Relaxed point defects in TlGa3N4 (I-42m)

Each is one defect in a periodic cell, named by the atoms that it adds and removes. Nearby atoms may have rearranged, and its site needn't be the most stable one. Unless it was free, the lattice is the bulk crystal's, which may come from another functional.

N in place of one Ga atom (Ga29N41Tl10, charge -2), loosely relaxed in r2SCAN:
80
Lattice="4.6768 0 9.2669 -9.3536 4.6768 0 -4.6768 -9.3536 0" pbc="T T T"
Ga -7.012 -7.008 0.025
Tl -14.016 -4.666 0
Tl -4.689 -4.711 0.027
Tl -9.332 -4.647 0.006
Ga -7.025 -2.345 0.033
Ga -7.022 2.376 0.024
N -1.336 -1.337 1.147
N -12.679 -3.329 1.174
N -5.955 -6.008 1.324
N -10.643 -5.932 1.282
N -8.054 -3.385 1.315
N -3.396 -3.405 1.271
N -10.637 -1.262 1.273
N -5.976 -1.281 1.289
N -8.068 1.296 1.26
N -3.416 1.3 1.266
Ga -0.095 -2.405 2.221
Ga -2.438 -0.089 2.205
Ga -4.575 -7.007 2.298
Ga -11.626 -4.556 2.254
Ga -4.684 -2.354 2.34
Ga -9.348 -2.311 2.346
Ga -7.022 -4.711 2.374
Ga -2.343 -4.676 2.354
Ga -7.012 0.027 2.352
Ga -4.68 2.365 2.37
N -0.796 0.698 3.033
N 0.954 -0.896 3.145
N -8.288 -5.75 3.421
N -3.6 -5.738 3.403
N -10.389 -3.588 3.397
N -5.719 -3.643 3.394
N -1.066 -3.612 3.382
N -3.647 -1.053 3.375
N -8.299 -1.03 3.399
N -5.777 1.112 3.415
N -0.312 -0.462 3.483
Ga -9.338 -4.688 4.642
Ga -0.023 -4.663 4.646
Tl -7.007 -2.343 4.643
Ga -4.678 0.051 4.636
Tl -2.107 2.155 4.578
Tl -7.154 2.505 4.644
Tl -2.423 -7.114 4.726
Ga -4.655 -4.682 4.669
Tl -2.216 -2.187 4.687
N -5.699 -5.7 5.946
N -1.057 -5.714 5.897
N -8.309 -3.616 5.908
N -3.592 -3.605 5.875
N 1.028 -3.595 5.891
N -5.713 -1.041 5.88
N -3.625 1.056 5.913
N -5.734 3.664 5.921
N -3.644 -8.293 6.01
N -1.086 -1.054 6.083
Ga -6.998 -4.676 6.944
Ga -4.644 -2.34 6.928
Ga -7.016 0.021 6.905
Ga -4.668 2.35 6.92
Ga -4.669 -7.019 6.977
Ga -0.012 -6.996 6.95
Ga -2.342 -4.664 6.955
Ga -0.041 -2.319 6.986
Ga -2.343 0.008 6.985
Ga 2.3 0.033 6.976
N -1.267 -8.047 8.05
N -5.943 -3.367 7.996
N -8.055 -1.255 7.98
N 1.278 -1.298 8.028
N -5.97 1.278 7.975
N -3.388 3.401 8.008
N -3.372 -5.938 8.057
N -1.292 -3.421 8.072
N -3.412 -1.302 8.054
N -1.316 1.321 8.059
Ga 2.302 -2.389 9.215
Ga -6.97 -2.281 9.214
Tl -4.683 0.004 9.249
Tl -0.034 -0.002 9.244

N in place of one Ga atom (Ga29N41Tl10, charge -1, atomic moments summing to 0.7 μB), loosely relaxed in r2SCAN:
80
Lattice="4.6768 0 9.2669 -9.3536 4.6768 0 -4.6768 -9.3536 0" pbc="T T T"
Ga -7.009 -7.01 0.018
Tl -9.335 -4.655 0.014
Tl -4.676 -4.706 0.016
Ga -7.026 -2.352 0.034
Ga -7.022 2.375 0.024
N -12.68 -3.339 1.167
N -1.321 -1.316 1.172
N -5.946 -6.006 1.312
N -10.653 -5.933 1.297
N -8.053 -3.397 1.317
N -3.386 -3.403 1.268
N -10.637 -1.277 1.267
N -5.979 -1.279 1.288
N -8.071 1.307 1.266
N -3.413 1.301 1.265
Ga -0.088 -2.392 2.235
Ga -2.425 -0.075 2.213
Ga -4.557 -6.996 2.271
Ga -2.334 -4.677 2.346
Ga -11.645 -4.557 2.266
Ga -9.348 -2.319 2.344
Ga -4.676 -2.347 2.331
Ga -7.022 0.024 2.344
Ga -7.002 -4.708 2.36
Ga -4.686 2.354 2.359
N -0.836 0.822 3.138
N 0.887 -0.839 3.177
N -8.248 -5.788 3.429
N -3.589 -5.746 3.394
N -10.38 -3.609 3.393
N -5.71 -3.639 3.387
N -1.065 -3.606 3.381
N -8.303 -1.034 3.395
N -3.643 -1.043 3.372
N -5.791 1.119 3.415
N -0.351 -0.374 3.573
Ga -9.33 -4.695 4.637
Ga -4.637 -4.677 4.644
Ga -0.026 -4.666 4.641
Tl -7.005 -2.341 4.633
Ga -4.692 0.039 4.624
Tl -2.17 2.183 4.631
Tl -7.165 2.494 4.642
Tl -2.412 -7.119 4.726
Tl -2.226 -2.196 4.692
N -5.697 -5.739 5.893
N -1.053 -5.718 5.893
N -8.301 -3.624 5.895
N -3.6 -3.617 5.878
N 1.025 -3.593 5.886
N -5.712 -1.041 5.879
N -3.614 1.047 5.892
N -5.742 3.652 5.897
N -3.637 -8.301 6.002
N -1.089 -1.063 6.087
Ga -0.005 -7 6.942
Ga -7 -4.688 6.929
Ga -4.649 -2.345 6.927
Ga -7.013 0.023 6.906
Ga -4.674 2.348 6.918
Ga -4.653 -7.036 6.978
Ga -2.341 -4.67 6.955
Ga -0.04 -2.322 6.994
Ga -2.338 -0.007 7
Ga 2.303 0.029 6.973
N -1.264 -8.05 8.04
N -5.943 -3.395 7.98
N -8.047 -1.26 7.972
N 1.288 -1.301 8.031
N -5.958 1.282 7.976
N -3.386 3.392 7.993
N -3.381 -5.942 8.052
N -1.294 -3.427 8.071
N -3.421 -1.305 8.057
N -1.313 1.322 8.057
Ga 2.317 -2.378 9.228
Ga -6.967 -2.296 9.203
Tl -0.028 -0.007 9.246
Tl -9.337 -4.668 9.254
Tl -4.682 0.004 9.262

N in place of one Ga atom (Ga29N41Tl10, charge +3, atomic moments summing to 0.7 μB), loosely relaxed in r2SCAN:
80
Lattice="4.6768 0 9.2669 -9.3536 4.6768 0 -4.6768 -9.3536 0" pbc="T T T"
Tl -4.662 -4.695 0.01
Ga -7.026 -2.343 0.018
Tl -9.359 0.035 0.039
Tl -4.672 0 0.029
Ga -7.029 2.374 0.021
N -12.738 -3.39 1.221
N -3.391 -3.371 1.249
N -1.286 -1.262 1.224
N -10.643 -5.956 1.29
N -5.961 -6.025 1.259
N -8.064 -3.422 1.262
N -10.648 -1.284 1.265
N -5.983 -1.268 1.265
N -3.346 1.279 1.31
N -8.077 1.37 1.323
Ga -4.587 -6.961 2.257
Ga -6.997 -4.696 2.314
Ga -11.621 -4.594 2.251
Ga -2.324 -4.643 2.3
Ga -9.329 -2.326 2.293
Ga -4.689 -2.329 2.308
Ga -0.08 -2.301 2.308
Ga -2.339 -0.07 2.303
Ga -7.031 0.018 2.329
Ga -4.669 2.334 2.341
N -8.252 -5.77 3.383
N -3.613 -5.717 3.38
N -10.378 -3.636 3.377
N -5.718 -3.628 3.352
N -1.054 -3.589 3.388
N -8.312 -1.047 3.368
N -3.626 -1.038 3.383
N -5.755 1.077 3.39
N 0.904 -0.765 3.521
N -0.76 0.9 3.512
N 0.274 0.268 4.214
Tl -2.255 -6.954 4.567
Ga -9.307 -4.695 4.622
Ga -4.679 -4.647 4.623
Tl -7.005 -2.335 4.617
Tl -2.353 -2.322 4.648
Ga -9.354 0.007 4.617
Ga -4.694 0.006 4.638
Tl -7.049 2.34 4.655
Tl -2.31 2.299 4.657
N 0.752 0.751 5.379
N -5.7 3.595 5.842
N -5.747 -5.701 5.853
N -1.063 -5.719 5.891
N -8.305 -3.619 5.872
N -3.636 -3.618 5.897
N 1.033 -3.633 5.893
N -5.726 -1.051 5.888
N -3.616 1.039 5.884
N -1.199 -1.186 6.123
Ga -4.814 -6.971 6.94
Ga -7.033 -4.657 6.937
Ga -2.368 -4.686 6.945
Ga -9.355 -2.345 6.92
Ga 2.368 -0.132 6.901
Ga -7.007 -0.014 6.944
Ga -4.665 2.322 6.942
Ga 0.005 -2.411 7.017
Ga -4.689 -2.331 6.956
Ga -2.405 0.026 7.031
N -1.36 -8.094 7.906
N -3.413 -6.049 7.947
N -5.962 -3.405 8.002
N -1.318 -3.438 8.043
N -8.078 -1.3 7.991
N 1.274 -1.284 7.993
N -5.962 1.287 7.995
N -1.296 1.29 8.033
N -3.385 3.388 7.99
N -3.424 -1.29 8.054
Ga -2.348 -7.061 9.243
Tl -9.362 -4.661 9.197
Tl -4.66 -4.686 9.241
Ga -6.99 -2.32 9.234
Ga 2.342 -2.343 9.246

N in place of one Tl atom (Ga30N41Tl9, charge +2), loosely relaxed in r2SCAN:
80
Lattice="4.6768 0 9.2669 -9.3536 4.6768 0 -4.6768 -9.3536 0" pbc="T T T"
Tl -9.331 -4.701 0.006
Tl -4.629 -4.623 0.005
Ga -7.018 -2.344 0.006
Tl -9.421 -0.104 0.029
Ga -7.028 2.303 0.113
N -9.058 4.356 0.286
N -13.069 -3.921 0.931
N -0.782 -0.976 0.931
N -5.96 -5.935 1.217
N -3.366 1.316 1.225
N -10.629 -5.999 1.281
N -8.084 -3.381 1.263
N -3.275 -3.275 1.255
N -10.794 -1.42 1.258
N -5.955 -1.285 1.251
N -8.091 1.209 1.266
Ga -4.806 -7.032 2.297
Ga -7.009 -4.656 2.299
Ga -2.368 -4.69 2.296
Ga -9.412 -2.383 2.31
Ga -4.631 -2.294 2.303
Ga -7.01 -0.053 2.337
Ga -2.285 0.126 2.288
Ga -4.644 2.321 2.33
Ga -11.694 -4.823 2.363
Ga -9.248 2.284 2.357
N -3.672 -5.781 3.316
N -5.695 -3.608 3.341
N -1.061 -3.61 3.32
N -3.537 -0.997 3.329
N -8.299 -5.717 3.365
N -10.487 -3.665 3.351
N -8.347 -1.08 3.358
N 1.037 -1.09 3.436
N -5.723 1.038 3.37
N -1.049 1.063 3.416
Ga -9.374 -4.687 4.624
Ga -4.709 -4.686 4.624
Ga -0.015 -4.684 4.623
Tl -7.019 -2.346 4.608
Tl -2.326 -2.332 4.641
Ga -4.649 0.026 4.638
Tl -7.046 -6.984 4.676
Tl -2.374 -7.016 4.655
Ga -0.012 0.002 4.686
Tl -6.981 2.296 4.703
N -3.668 -8.283 5.92
N -1.067 -5.716 5.866
N -8.335 -3.623 5.88
N -3.63 -3.641 5.863
N 1.029 -3.638 5.902
N -5.711 -1.056 5.867
N -1.077 -1.032 5.931
N -5.726 3.646 5.922
N -5.802 -5.689 5.952
N -3.661 1.125 5.969
Ga -2.337 -4.68 6.945
Ga -4.666 -2.349 6.927
Ga -7.034 -0.046 6.933
Ga -0.07 -7.051 6.977
Ga -4.705 -6.983 6.973
Ga -7.057 -4.565 6.978
Ga -0.01 -2.329 6.969
Ga -2.378 0.019 6.984
Ga 2.369 0.074 7.002
Ga -4.788 2.364 7.024
N -1.254 -8.089 8.023
N -3.393 -5.958 8.001
N -5.945 -3.398 8.008
N -1.288 -3.39 8.017
N -8.1 -1.313 7.999
N -3.407 -1.302 8.015
N 1.292 -1.248 8.005
N -5.983 1.232 8.021
N -1.374 1.361 8.023
N -3.708 3.678 8.514
Ga -2.276 -7.039 9.204
Ga -7.106 -2.448 9.182
Ga 2.408 -2.275 9.182
Tl -0.015 0.03 9.258

N in place of one Tl atom (Ga30N41Tl9, charge -2), loosely relaxed in r2SCAN:
80
Lattice="4.6768 0 9.2669 -9.3536 4.6768 0 -4.6768 -9.3536 0" pbc="T T T"
N -4.725 -8.831 0.036
Tl -4.658 -4.67 0
Ga -2.269 -2.308 0.041
Tl -4.654 -0.005 0.024
Ga -6.987 -7 0.091
N -3.814 -8.106 0.848
N -10.663 -5.992 1.22
N -8.077 -3.378 1.247
N -10.719 -1.357 1.232
N -6.004 -5.892 1.294
N -3.383 -3.402 1.259
N -5.963 -1.305 1.265
N -1.329 -1.332 1.331
N -8.072 1.268 1.252
N -3.372 1.291 1.297
Ga -11.82 -4.734 2.174
Ga -4.768 -6.997 2.294
Ga -2.35 -4.7 2.307
Ga -7.042 -4.633 2.342
Ga -9.396 -2.359 2.287
Ga -4.655 -2.344 2.325
Ga -0.038 -2.326 2.268
Ga -7.032 -0.011 2.308
Ga -2.282 -0.037 2.305
Ga -4.693 2.342 2.316
N -3.633 -5.784 3.342
N -10.501 -3.664 3.27
N -8.329 -5.714 3.377
N -1.051 -3.677 3.37
N -5.71 -3.633 3.381
N -8.327 -1.082 3.359
N -3.633 -1.049 3.387
N 1.026 -1.049 3.354
N -5.739 1.045 3.363
N -1.027 1.061 3.402
Tl -2.332 -7.043 4.638
Ga -9.404 -4.661 4.603
Ga -4.661 -4.702 4.626
Tl -7.009 -2.343 4.64
Tl -2.314 -2.344 4.609
Ga -9.354 -0.022 4.633
Ga -4.673 0.002 4.623
Tl -7.007 2.369 4.621
Ga 0.046 0.015 4.661
Tl -2.347 2.35 4.659
N -1.033 -5.766 5.919
N -5.68 -5.74 5.895
N -8.333 -3.63 5.877
N -3.605 -3.649 5.887
N 1.051 -3.616 5.868
N -5.714 -1.041 5.887
N -1.022 -1.046 5.889
N -3.631 1.032 5.885
N -5.703 3.635 5.906
N -3.53 -8.341 5.984
Ga -4.668 -2.351 6.927
Ga -2.328 -0.002 6.939
Ga -6.977 0.052 6.922
Ga -4.656 -7.046 6.966
Ga -7.054 -4.726 6.969
Ga -2.316 -4.693 6.954
Ga -9.279 -2.328 6.981
Ga 0.026 -2.329 6.95
Ga -4.628 2.374 6.995
Ga 2.47 -0.048 7.078
N -3.32 3.329 7.932
N -3.323 -6.027 8.018
N -5.969 -3.405 7.972
N -1.277 -3.385 8.001
N -3.384 -1.3 7.992
N 1.321 -1.304 8.037
N -8.026 -1.219 7.953
N -1.265 1.249 8.018
N -5.947 1.303 8.005
N -0.91 -8.102 8.43
Tl -4.677 -4.696 9.245
Ga -7.059 -2.343 9.169
Ga -2.393 2.346 9.219
Ga -2.335 -2.338 9.259
Tl -4.698 -0.024 9.264

N in place of one Tl atom (Ga30N41Tl9, charge +3, atomic moments summing to 0.7 μB), loosely relaxed in r2SCAN:
80
Lattice="4.6768 0 9.2669 -9.3536 4.6768 0 -4.6768 -9.3536 0" pbc="T T T"
Ga -7.006 -6.985 0.01
Tl -9.322 -4.694 0.012
Tl -4.618 -4.604 0.01
Ga -7.017 -2.345 0.008
Tl -9.427 -0.121 0.029
Ga -7.022 2.292 0.108
N -9.029 4.329 0.311
N -13.098 -3.935 0.898
N -0.766 -0.943 0.9
N -5.946 -5.932 1.227
N -3.369 1.304 1.237
N -10.626 -5.999 1.271
N -8.077 -3.387 1.266
N -3.266 -3.266 1.259
N -10.801 -1.431 1.267
N -5.954 -1.288 1.255
N -8.098 1.209 1.259
Ga -4.794 -7.042 2.304
Ga -7.003 -4.653 2.314
Ga -2.366 -4.687 2.301
Ga -9.404 -2.385 2.314
Ga -4.631 -2.291 2.311
Ga -7.01 -0.053 2.339
Ga -2.279 0.116 2.303
Ga -4.648 2.317 2.342
Ga -11.678 -4.83 2.375
Ga -9.249 2.269 2.371
N -3.673 -5.777 3.315
N -5.69 -3.606 3.346
N -1.065 -3.616 3.334
N -3.534 -0.998 3.337
N -8.296 -5.719 3.369
N -10.479 -3.668 3.355
N -8.345 -1.083 3.359
N 1.035 -1.089 3.429
N -5.724 1.037 3.374
N -1.041 1.06 3.422
Tl -2.374 -7.009 4.63
Ga -9.371 -4.69 4.626
Ga -4.709 -4.687 4.628
Tl -7.005 -2.342 4.605
Ga -9.36 -0.005 4.62
Ga -4.646 0.024 4.645
Tl -2.334 -2.334 4.654
Ga -0.017 -0.009 4.682
Tl -6.982 2.282 4.695
Tl -2.366 2.362 4.669
N -3.663 -8.277 5.91
N -1.075 -5.721 5.861
N -8.334 -3.621 5.882
N -3.626 -3.649 5.871
N 1.031 -3.641 5.906
N -5.709 -1.061 5.872
N -1.074 -1.034 5.934
N -5.732 3.646 5.924
N -5.802 -5.697 5.951
N -3.657 1.128 5.968
Ga -0.013 -6.987 6.916
Ga -2.332 -4.672 6.947
Ga -4.662 -2.351 6.93
Ga -7.022 -0.04 6.935
Ga 2.306 0.016 6.943
Ga -4.713 -6.99 6.966
Ga -7.049 -4.566 6.976
Ga -0.014 -2.338 6.968
Ga -2.381 0.013 6.983
Ga -4.789 2.354 7.019
N -1.37 -7.974 7.923
N -3.38 -5.975 7.989
N -5.936 -3.408 8.015
N -1.287 -3.395 8.021
N -8.095 -1.31 8.007
N -3.404 -1.305 8.018
N 1.287 -1.252 8.016
N -5.978 1.231 8.028
N -1.372 1.357 8.02
N -3.731 3.704 8.524
Ga -7.1 -2.456 9.186
Ga 2.419 -2.275 9.186
Tl -0.03 0.027 9.264

N in place of one Tl atom (Ga30N41Tl9, charge +1, atomic moments summing to 0.8 μB), loosely relaxed in r2SCAN:
80
Lattice="4.6768 0 9.2669 -9.3536 4.6768 0 -4.6768 -9.3536 0" pbc="T T T"
Tl -9.351 -4.702 0.015
Tl -4.617 -4.621 0.011
Ga -7.02 -2.345 0.007
Tl -9.42 -0.088 0.038
Ga -7.059 2.337 0.102
N -9.119 4.425 0.229
N -13.03 -3.896 0.967
N -0.797 -1.014 0.967
N -5.96 -5.94 1.215
N -3.359 1.308 1.231
N -10.622 -6.01 1.295
N -8.081 -3.388 1.264
N -3.273 -3.27 1.25
N -10.787 -1.414 1.259
N -5.953 -1.291 1.253
N -8.077 1.207 1.276
Ga -4.773 -7.071 2.25
Ga -2.252 0.085 2.247
Ga -11.725 -4.8 2.326
Ga -7.005 -4.667 2.303
Ga -2.366 -4.685 2.3
Ga -9.409 -2.384 2.316
Ga -4.63 -2.296 2.306
Ga -7.012 -0.049 2.337
Ga -9.267 2.323 2.318
Ga -4.646 2.313 2.332
N -3.674 -5.787 3.306
N -10.483 -3.669 3.347
N -5.694 -3.612 3.345
N -1.055 -3.608 3.317
N -3.531 -1.001 3.328
N -8.294 -5.724 3.372
N -8.341 -1.086 3.366
N 1.049 -1.097 3.443
N -5.716 1.027 3.379
N -1.04 1.051 3.394
Tl -2.373 -7.018 4.642
Ga -9.378 -4.688 4.623
Ga -4.716 -4.701 4.626
Ga -0.014 -4.675 4.619
Tl -7.016 -2.355 4.622
Tl -2.326 -2.34 4.636
Ga -4.64 0.024 4.645
Ga -0.006 -0.006 4.674
Tl -6.98 2.302 4.692
Tl -2.348 2.35 4.658
N -3.668 -8.283 5.915
N -1.07 -5.715 5.866
N -8.34 -3.62 5.883
N -3.638 -3.644 5.865
N 1.034 -3.642 5.906
N -5.708 -1.056 5.875
N -1.077 -1.033 5.928
N -5.727 3.646 5.924
N -5.818 -5.693 5.959
N -3.656 1.132 5.971
Ga -2.344 -4.681 6.945
Ga -4.679 -2.356 6.938
Ga -7.023 -0.032 6.945
Ga -4.713 -6.986 6.969
Ga -0.064 -7.039 6.973
Ga -7.104 -4.595 7.02
Ga -0.005 -2.33 6.968
Ga -2.376 0.023 6.984
Ga 2.363 0.066 6.994
Ga -4.761 2.399 7.05
N -1.27 -8.073 8.013
N -3.402 -5.955 8.002
N -5.965 -3.401 8.015
N -1.29 -3.393 8.017
N -8.095 -1.307 7.998
N -3.41 -1.301 8.017
N 1.291 -1.25 8.005
N -5.976 1.252 8.027
N -1.373 1.36 8.031
N -3.675 3.655 8.495
Ga -2.291 -7.032 9.209
Ga -7.134 -2.462 9.205
Ga 2.436 -2.237 9.202
Tl -0.019 0.036 9.259

N in place of one Tl atom (Ga30N41Tl9, charge -1, atomic moments summing to 0.8 μB), loosely relaxed in r2SCAN:
80
Lattice="4.6768 0 9.2669 -9.3536 4.6768 0 -4.6768 -9.3536 0" pbc="T T T"
N -4.716 -8.792 0.032
Tl -4.653 -0.006 0.021
Ga -6.981 -7.006 0.084
Ga -2.277 -2.322 0.054
N -3.778 -8.071 0.86
N -10.664 -5.979 1.221
N -8.081 -3.385 1.243
N -10.708 -1.349 1.229
N -6.007 -5.893 1.295
N -3.4 -3.422 1.261
N -1.343 -1.362 1.347
N -5.961 -1.305 1.265
N -8.072 1.265 1.255
N -3.374 1.288 1.295
Ga -11.829 -4.724 2.169
Ga -4.762 -6.998 2.291
Ga -2.353 -4.703 2.309
Ga -7.044 -4.641 2.341
Ga -9.393 -2.357 2.284
Ga -4.66 -2.351 2.325
Ga -0.043 -2.331 2.272
Ga -7.03 -0.012 2.308
Ga -2.279 -0.045 2.299
Ga -4.693 2.342 2.314
N -10.504 -3.659 3.269
N -3.63 -5.784 3.351
N -8.329 -5.718 3.381
N -1.053 -3.687 3.378
N -5.719 -3.636 3.387
N -8.322 -1.088 3.362
N -3.636 -1.056 3.384
N 1.028 -1.045 3.353
N -5.74 1.049 3.368
N -1.029 1.059 3.401
Tl -2.336 -7.045 4.636
Ga -9.403 -4.662 4.601
Ga -4.662 -4.705 4.628
Tl -7.002 -2.34 4.639
Tl -2.31 -2.34 4.602
Ga -9.352 -0.026 4.635
Ga -4.671 -0.002 4.623
Tl -7.009 2.376 4.619
Ga 0.043 0.014 4.662
Tl -2.346 2.343 4.661
N -1.036 -5.775 5.916
N -5.685 -5.743 5.893
N -8.325 -3.627 5.867
N -3.601 -3.646 5.882
N 1.056 -3.611 5.864
N -5.714 -1.045 5.887
N -1.024 -1.048 5.889
N -3.634 1.033 5.884
N -5.707 3.639 5.906
N -3.526 -8.336 5.987
Ga -4.666 -2.353 6.929
Ga -2.332 -0.001 6.942
Ga -6.978 0.052 6.923
Ga -4.661 -7.044 6.969
Ga -7.058 -4.731 6.973
Ga -2.317 -4.693 6.951
Ga -9.271 -2.325 6.977
Ga 0.026 -2.328 6.953
Ga -4.629 2.378 7.003
Ga 2.467 -0.049 7.086
N -3.33 3.337 7.942
N -3.33 -6.019 8.017
N -5.964 -3.406 7.973
N -1.275 -3.391 7.999
N -3.384 -1.302 7.994
N 1.325 -1.309 8.042
N -8.026 -1.213 7.951
N -1.266 1.249 8.022
N -5.948 1.296 8.009
N -0.9 -8.067 8.392
Tl -4.675 -4.698 9.239
Ga -7.055 -2.334 9.165
Ga -2.396 2.35 9.219
Tl 0.011 -4.683 9.265
Ga -2.333 -2.34 9.259
Tl -4.691 -0.022 9.264

Ga in place of one N atom (Ga31N39Tl10, charge +2), loosely relaxed in r2SCAN:
80
Lattice="4.6768 0 9.2669 -9.3536 4.6768 0 -4.6768 -9.3536 0" pbc="T T T"
Tl -4.666 -4.663 0.004
Tl -13.745 -4.453 0.094
N -10.601 -6.07 1.203
N -6.033 -5.931 1.225
N -8.075 -3.399 1.215
N -3.39 -3.339 1.219
N -5.98 -1.294 1.239
N -1.209 -1.222 1.181
N -8.082 1.26 1.23
N -3.365 1.259 1.224
N -10.811 -1.441 1.257
Ga -9.371 2.34 2.245
Ga -2.685 -7.314 2.255
Ga -7.061 -4.652 2.313
Ga -2.37 -4.551 2.298
Ga -9.269 -2.346 2.281
Ga -4.698 -2.33 2.297
Ga -7.013 -0.007 2.285
Ga -2.332 -0.039 2.262
Ga -4.622 2.264 2.294
Ga -11.563 -5.057 2.449
Ga -5 -6.895 2.481
N -10.467 -3.605 3.319
N -1.037 -3.624 3.317
N -8.314 -1.057 3.342
N -3.627 -1.07 3.336
N -5.727 1.03 3.346
N -8.34 -5.727 3.356
N -3.593 -5.684 3.398
N -5.734 -3.639 3.351
N 1.024 -1.121 3.392
N -1.135 1.027 3.413
Ga -9.359 -4.697 4.647
Tl -7.016 -2.344 4.624
Tl -2.328 -2.335 4.595
Ga -9.358 0.007 4.584
Ga -4.677 -0.032 4.598
Ga -0.022 -0.017 4.625
Ga -4.692 -4.633 4.658
Tl -6.99 2.264 4.675
Tl -2.429 2.332 4.7
Tl -2.374 -6.99 4.922
N -3.672 -8.359 5.913
N -5.721 -5.748 5.852
N -1.023 -5.675 5.896
N -8.32 -3.627 5.864
N -3.603 -3.611 5.873
N 1.023 -3.64 5.865
N -5.737 -1.054 5.869
N -1.061 -1.07 5.876
N -3.673 1.003 5.893
N -5.74 3.613 5.879
Ga -0.025 -7.035 6.933
Ga -7.039 -4.737 6.904
Ga -4.648 -2.33 6.891
Ga -0.009 -2.344 6.936
Ga -7.022 0.018 6.904
Ga -2.347 -0.023 6.926
Ga -4.719 -7.034 6.954
Ga -2.347 -4.648 6.965
Ga 2.352 -0.033 6.982
Ga -4.686 2.332 6.961
N -5.911 -3.45 7.887
N -8.111 -1.246 7.926
N -1.285 -8.083 7.979
N -3.401 -5.977 7.972
N -1.283 -3.395 8.007
N -3.402 -1.307 8
N 1.283 -1.311 7.983
N -1.297 1.245 7.986
N -5.99 1.268 8.002
N -3.385 3.344 7.952
Ga -7.031 -2.388 8.942
Ga -2.345 -7.05 9.213
Tl -4.679 -4.7 9.236
Ga -2.33 -2.34 9.245
Ga 2.374 -2.283 9.243
Tl -4.675 0.004 9.211
Tl 0.002 -0.022 9.244
Ga -2.37 2.296 9.2

Ga in place of one N atom (Ga31N39Tl10, charge +4), relaxed in r2SCAN:
80
Lattice="4.6768 0 9.2669 -9.3536 4.6768 0 -4.6768 -9.3536 0" pbc="T T T"
Tl -4.674 -4.645 0.004
Tl -4.534 -9.21 0.14
N -10.573 -6.075 1.194
N -6.079 -5.892 1.194
N -8.087 -3.382 1.214
N -3.391 -3.347 1.239
N -10.761 -1.4 1.241
N -5.98 -1.298 1.248
N -1.235 -1.252 1.239
N -3.359 1.253 1.23
N -8.074 1.269 1.25
Ga -2.673 -7.339 2.104
Ga -7.085 -4.625 2.309
Ga -2.354 -4.572 2.271
Ga -9.263 -2.325 2.277
Ga -4.697 -2.327 2.309
Ga -7.004 -0.011 2.302
Ga -2.365 -0.046 2.294
Ga -9.376 2.305 2.288
Ga -4.618 2.254 2.298
Ga -5.145 -6.866 2.47
Ga -11.54 -5.12 2.458
N -3.587 -5.892 3.241
N -8.36 -5.709 3.35
N -5.713 -3.672 3.342
N -1.056 -3.661 3.337
N -10.565 -3.579 3.251
N -8.303 -1.067 3.356
N -3.637 -1.067 3.366
N 1.022 -1.119 3.396
N -5.725 1.038 3.361
N -1.128 1.021 3.412
Ga -9.369 -4.689 4.643
Ga -4.704 -4.687 4.631
Tl -6.99 -2.347 4.617
Tl -2.319 -2.334 4.596
Ga -9.351 -0.008 4.596
Ga -4.684 -0.015 4.621
Ga -0.013 -0.019 4.639
Tl -6.992 2.266 4.693
Tl -2.457 2.337 4.705
Tl -2.357 -7.023 4.923
N -3.588 -3.668 5.822
N -8.321 -3.619 5.85
N -3.665 -8.36 5.935
N -5.737 -5.756 5.855
N -1.015 -5.7 5.901
N 1.018 -3.637 5.873
N -5.727 -1.061 5.882
N -1.059 -1.067 5.875
N -3.684 1.036 5.931
N -5.744 3.639 5.885
Ga -4.619 -2.364 6.849
Ga -7.037 -4.703 6.903
Ga -9.346 -2.355 6.939
Ga -0.011 -2.338 6.943
Ga -7.014 0.037 6.891
Ga -2.341 -0.024 6.92
Ga -4.731 -7.037 6.958
Ga -2.337 -4.662 6.958
Ga 2.353 -0.035 7.005
Ga -4.697 2.378 6.979
N -5.904 -3.446 7.897
N -8.101 -1.235 7.943
N -1.239 -8.075 8.037
N -3.404 -5.987 7.956
N -1.288 -3.398 8
N -3.394 -1.332 7.975
N 1.282 -1.305 8.002
N -5.985 1.285 8.007
N -1.318 1.252 7.988
N -3.399 3.434 8.041
Ga -6.824 -2.182 8.876
Ga -2.375 -7.034 9.216
Tl -4.657 -4.702 9.238
Ga -2.325 -2.34 9.245
Tl -4.594 0.055 9.16
Ga -2.351 2.303 9.224
Ga 2.357 -2.298 9.256
Tl -0.014 -0.019 9.253
